Relaxed structures: Ca2Ni12P7

In Ca2Ni12P7, one P atom in 14 (9-fold site) was replaced by S or Te. All runs used one cell of 42 atoms, in which the atoms and the lattice relaxed.

Ca2Ni12P7 (P-6), relaxed in r2SCAN:
{"group": "P-6", "cell": {"a": 9.007, "c": 3.652}, "sites": [["Ca", "1a", 0, 0, 0], ["Ca", "1f", "2/3", "1/3", 0.5], ["Ni", "3j", 0.1811, 0.393, 0], ["Ni", "3j", 0.3929, 0.2941, 0], ["Ni", "3k", 0.1201, 0.573, 0.5], ["Ni", "3k", 0.2841, 0.0467, 0.5], ["P", "1c", "1/3", "2/3", 0], ["P", "3j", 0.4449, 0.0744, 0], ["P", "3k", 0.0379, 0.7736, 0.5]]}

Ca2Ni12P7 (P-6), relaxed in PBEsol:
{"group": "P-6", "cell": {"a": 8.963, "c": 3.626}, "sites": [["Ca", "1a", 0, 0, 0], ["Ca", "1f", "2/3", "1/3", 0.5], ["Ni", "3j", 0.1813, 0.3922, 0], ["Ni", "3j", 0.3924, 0.2923, 0], ["Ni", "3k", 0.1199, 0.5727, 0.5], ["Ni", "3k", 0.284, 0.0462, 0.5], ["P", "1c", "1/3", "2/3", 0], ["P", "3j", 0.4465, 0.0735, 0], ["P", "3k", 0.0375, 0.7744, 0.5]]}

Ca2Ni12P7 (P-6), relaxed in HSE06:
{"group": "P-6", "cell": {"a": 8.992, "c": 3.635}, "sites": [["Ca", "1a", 0, 0, 0], ["Ca", "1f", "2/3", "1/3", 0.5], ["Ni", "3j", 0.1824, 0.3933, 0], ["Ni", "3j", 0.3923, 0.2916, 0], ["Ni", "3k", 0.1184, 0.5704, 0.5], ["Ni", "3k", 0.2829, 0.0464, 0.5], ["P", "1c", "1/3", "2/3", 0], ["P", "3j", 0.4446, 0.0718, 0], ["P", "3k", 0.0371, 0.7713, 0.5]]}

S substituting for P (9-fold site) in Ca2Ni12P7 (P-6), 1 in 14, relaxed in r2SCAN:
42
Lattice="0 0 7.3354 8.9939 0.0173 0 4.5119 7.8218 0" pbc="T T T"
Ni 2.737 1.381 0
Ni 6.407 1.643 0
P 4.494 2.601 0
Ni 9.878 3.072 0
P 7.671 3.455 0
Ni 4.362 4.728 0
P 11.173 4.911 0
Ni 6.68 5.431 0
Ni 10.493 7.031 0
S 8.118 7.137 0
Ca 13.497 7.827 0
P 6.766 0.304 1.833
P 1.369 1.761 1.836
Ni 8.151 2.219 1.832
Ni 2.994 3.337 1.818
Ni 5.926 3.572 1.84
Ca 8.993 5.235 1.825
P 5.345 5.76 1.84
Ni 11.995 5.972 1.841
Ni 4.645 1.146 1.904
Ni 6.853 7.484 1.856
Ni 2.722 1.434 3.668
Ni 6.463 1.673 3.668
P 4.522 2.625 3.668
Ni 9.876 3.097 3.668
P 7.684 3.494 3.668
Ni 4.357 4.747 3.668
P 11.153 4.943 3.668
Ni 6.712 5.505 3.668
Ni 10.392 7.073 3.668
P 8.151 7.242 3.668
Ca 4.519 7.813 3.668
Ni 4.645 1.146 5.431
P 6.766 0.304 5.502
P 1.369 1.761 5.499
Ni 8.151 2.219 5.504
Ni 2.994 3.337 5.517
Ni 5.926 3.572 5.495
Ca 8.993 5.235 5.51
P 5.345 5.76 5.495
Ni 11.995 5.972 5.494
Ni 6.853 7.484 5.479

S substituting for P (9-fold site) in Ca2Ni12P7 (P-6), 1 in 14, relaxed in PBEsol:
42
Lattice="0 0 7.281 8.9442 0.016 0 4.4859 7.7764 0" pbc="T T T"
Ni 2.719 1.372 0
Ni 6.373 1.631 0
P 4.47 2.594 0
Ni 9.817 3.052 0
P 7.614 3.453 0
Ni 4.346 4.72 0
P 11.106 4.875 0
Ni 6.66 5.444 0
Ni 10.397 6.993 0
S 8.105 7.118 0
Ca 13.421 7.785 0
P 6.742 0.3 1.82
P 1.355 1.747 1.821
Ni 8.1 2.208 1.817
Ni 2.987 3.321 1.809
Ni 5.881 3.544 1.82
Ca 8.945 5.2 1.815
P 5.313 5.737 1.826
Ni 11.932 5.937 1.824
Ni 6.821 7.432 1.831
Ni 4.606 1.09 1.885
Ni 2.697 1.423 3.64
Ni 6.422 1.654 3.64
P 4.492 2.606 3.64
Ni 9.81 3.07 3.64
P 7.624 3.484 3.64
Ni 4.342 4.728 3.64
P 11.091 4.894 3.64
Ni 6.68 5.493 3.64
Ni 10.349 7.019 3.64
P 8.13 7.209 3.64
Ca 4.494 7.771 3.64
Ni 4.606 1.09 5.396
Ni 6.821 7.432 5.45
P 6.742 0.3 5.461
P 1.355 1.747 5.46
Ni 8.1 2.208 5.464
Ni 2.987 3.321 5.472
Ni 5.881 3.544 5.461
Ca 8.945 5.2 5.466
P 5.313 5.737 5.455
Ni 11.932 5.937 5.457

S substituting for P (9-fold site) in Ca2Ni12P7 (P-6), 1 in 14, relaxed in HSE06:
42
Lattice="0 0 7.3092 8.9799 0.0175 0 4.5051 7.7998 0" pbc="T T T"
Ni 2.743 1.399 0
Ni 6.393 1.64 0
P 4.494 2.605 0
Ni 9.839 3.064 0
P 7.644 3.447 0
Ni 4.362 4.722 0
P 11.168 4.883 0
Ni 6.671 5.423 0
Ni 10.499 7.003 0
S 8.099 7.125 0
Ca 4.499 7.787 0
P 6.746 0.303 1.824
P 1.371 1.775 1.832
Ni 8.148 2.206 1.822
Ni 2.987 3.341 1.803
Ni 5.919 3.545 1.832
Ca 8.979 5.233 1.817
P 5.348 5.733 1.839
Ni 11.974 5.964 1.842
Ni 6.839 7.475 1.844
Ni 4.622 1.096 1.907
Ni 2.715 1.451 3.655
Ni 6.466 1.667 3.655
P 4.528 2.603 3.655
Ni 9.837 3.088 3.655
P 7.659 3.488 3.655
Ni 4.354 4.721 3.655
P 11.144 4.912 3.655
Ni 6.701 5.497 3.655
Ni 10.379 7.048 3.655
P 8.13 7.242 3.655
Ca 4.52 7.787 3.655
Ni 4.622 1.096 5.402
P 6.746 0.303 5.485
P 1.371 1.775 5.477
Ni 8.148 2.206 5.488
Ni 2.987 3.341 5.506
Ni 5.919 3.545 5.477
Ca 8.979 5.233 5.492
P 5.348 5.733 5.47
Ni 11.974 5.964 5.467
Ni 6.839 7.475 5.465

Te substituting for P (9-fold site) in Ca2Ni12P7 (P-6), 1 in 14, relaxed in r2SCAN:
42
Lattice="0 0 7.3712 9.0663 -0.0266 0 4.5101 7.8615 0" pbc="T T T"
Ni 2.709 1.579 0
Ni 6.466 1.6 0
P 4.572 2.63 0
Ni 9.893 3.06 0
P 7.714 3.416 0
Ni 4.34 4.74 0
P 11.24 4.855 0
Ni 6.648 5.312 0
Ni 10.737 6.989 0
Te 8.237 7.243 0
Ca 4.54 7.851 0
Ni 8.192 2.184 1.85
P 6.834 0.264 1.852
Ni 4.679 1.146 1.902
P 1.35 1.79 1.854
Ni 2.949 3.392 1.883
Ni 5.938 3.558 1.872
Ca 9.07 5.15 1.884
P 5.37 5.773 1.851
Ni 12.085 5.953 1.868
Ni 6.796 7.554 1.985
Ni 2.754 1.469 3.686
Ni 6.483 1.637 3.686
P 4.554 2.642 3.686
Ni 9.92 3.054 3.686
P 7.706 3.462 3.686
Ni 4.375 4.771 3.686
P 11.239 4.908 3.686
Ni 6.748 5.5 3.686
Ni 10.461 7.056 3.686
P 8.201 7.264 3.686
Ca 13.553 7.824 3.686
Ni 6.796 7.554 5.386
P 6.834 0.264 5.519
Ni 4.679 1.146 5.469
P 1.35 1.79 5.517
Ni 8.192 2.184 5.521
Ni 2.949 3.392 5.488
Ni 5.938 3.558 5.499
Ca 9.07 5.15 5.487
P 5.37 5.773 5.52
Ni 12.085 5.953 5.503

Te substituting for P (9-fold site) in Ca2Ni12P7 (P-6), 1 in 14, relaxed in PBEsol:
42
Lattice="0 0 7.3199 9.014 -0.0348 0 4.4768 7.8146 0" pbc="T T T"
Ni 2.677 1.556 0
Ni 6.413 1.575 0
P 4.532 2.616 0
Ni 9.814 3.026 0
P 7.641 3.405 0
Ni 4.32 4.73 0
P 11.169 4.796 0
Ni 6.619 5.321 0
Ni 10.685 6.927 0
Te 8.226 7.21 0
Ca 4.502 7.809 0
P 6.8 0.252 1.84
P 1.332 1.778 1.841
Ni 8.133 2.167 1.837
Ni 5.897 3.532 1.848
P 5.334 5.749 1.838
Ni 4.633 1.102 1.905
Ni 2.957 3.364 1.859
Ca 9.014 5.113 1.871
Ni 12.016 5.904 1.858
Ni 6.754 7.505 1.957
Ni 2.718 1.463 3.66
Ni 6.441 1.618 3.66
P 4.521 2.627 3.66
Ni 9.847 3.027 3.66
P 7.641 3.451 3.66
Ni 4.356 4.752 3.66
P 11.168 4.854 3.66
Ni 6.712 5.487 3.66
Ni 10.404 7 3.66
P 8.168 7.236 3.66
Ca 13.469 7.773 3.66
Ni 4.633 1.102 5.415
Ca 9.014 5.113 5.449
Ni 6.754 7.505 5.363
P 6.8 0.252 5.48
P 1.332 1.778 5.479
Ni 8.133 2.167 5.483
Ni 2.957 3.364 5.461
Ni 5.897 3.532 5.472
P 5.334 5.749 5.482
Ni 12.016 5.904 5.462

Te substituting for P (9-fold site) in Ca2Ni12P7 (P-6), 1 in 14, relaxed in HSE06:
42
Lattice="0 0 7.3391 9.055 -0.0382 0 4.4944 7.8333 0" pbc="T T T"
Ni 2.724 1.609 0
Ni 6.448 1.581 0
P 4.584 2.639 0
Ni 9.848 3.029 0
P 7.684 3.398 0
Ni 4.324 4.739 0
P 11.223 4.803 0
Ni 6.637 5.301 0
Ni 10.725 6.938 0
Te 8.225 7.244 0
Ca 4.524 7.825 0
P 6.813 0.249 1.842
P 1.348 1.801 1.842
Ni 8.184 2.16 1.84
P 5.375 5.739 1.846
Ni 4.645 1.069 1.916
Ni 2.935 3.396 1.878
Ni 5.926 3.52 1.854
Ca 9.05 5.136 1.875
Ni 12.067 5.933 1.871
Ni 6.777 7.537 1.979
Ni 2.743 1.498 3.67
Ni 6.479 1.62 3.67
P 4.56 2.623 3.67
Ni 9.875 3.029 3.67
P 7.681 3.442 3.67
Ni 4.371 4.748 3.67
P 11.232 4.856 3.67
Ni 6.737 5.481 3.67
Ni 10.455 7.006 3.67
P 8.185 7.263 3.67
Ca 13.529 7.781 3.67
Ni 4.645 1.069 5.423
Ni 6.777 7.537 5.36
P 6.813 0.249 5.497
P 1.348 1.801 5.497
Ni 8.184 2.16 5.499
Ni 2.935 3.396 5.461
Ni 5.926 3.52 5.485
Ca 9.05 5.136 5.464
P 5.375 5.739 5.493
Ni 12.067 5.933 5.468
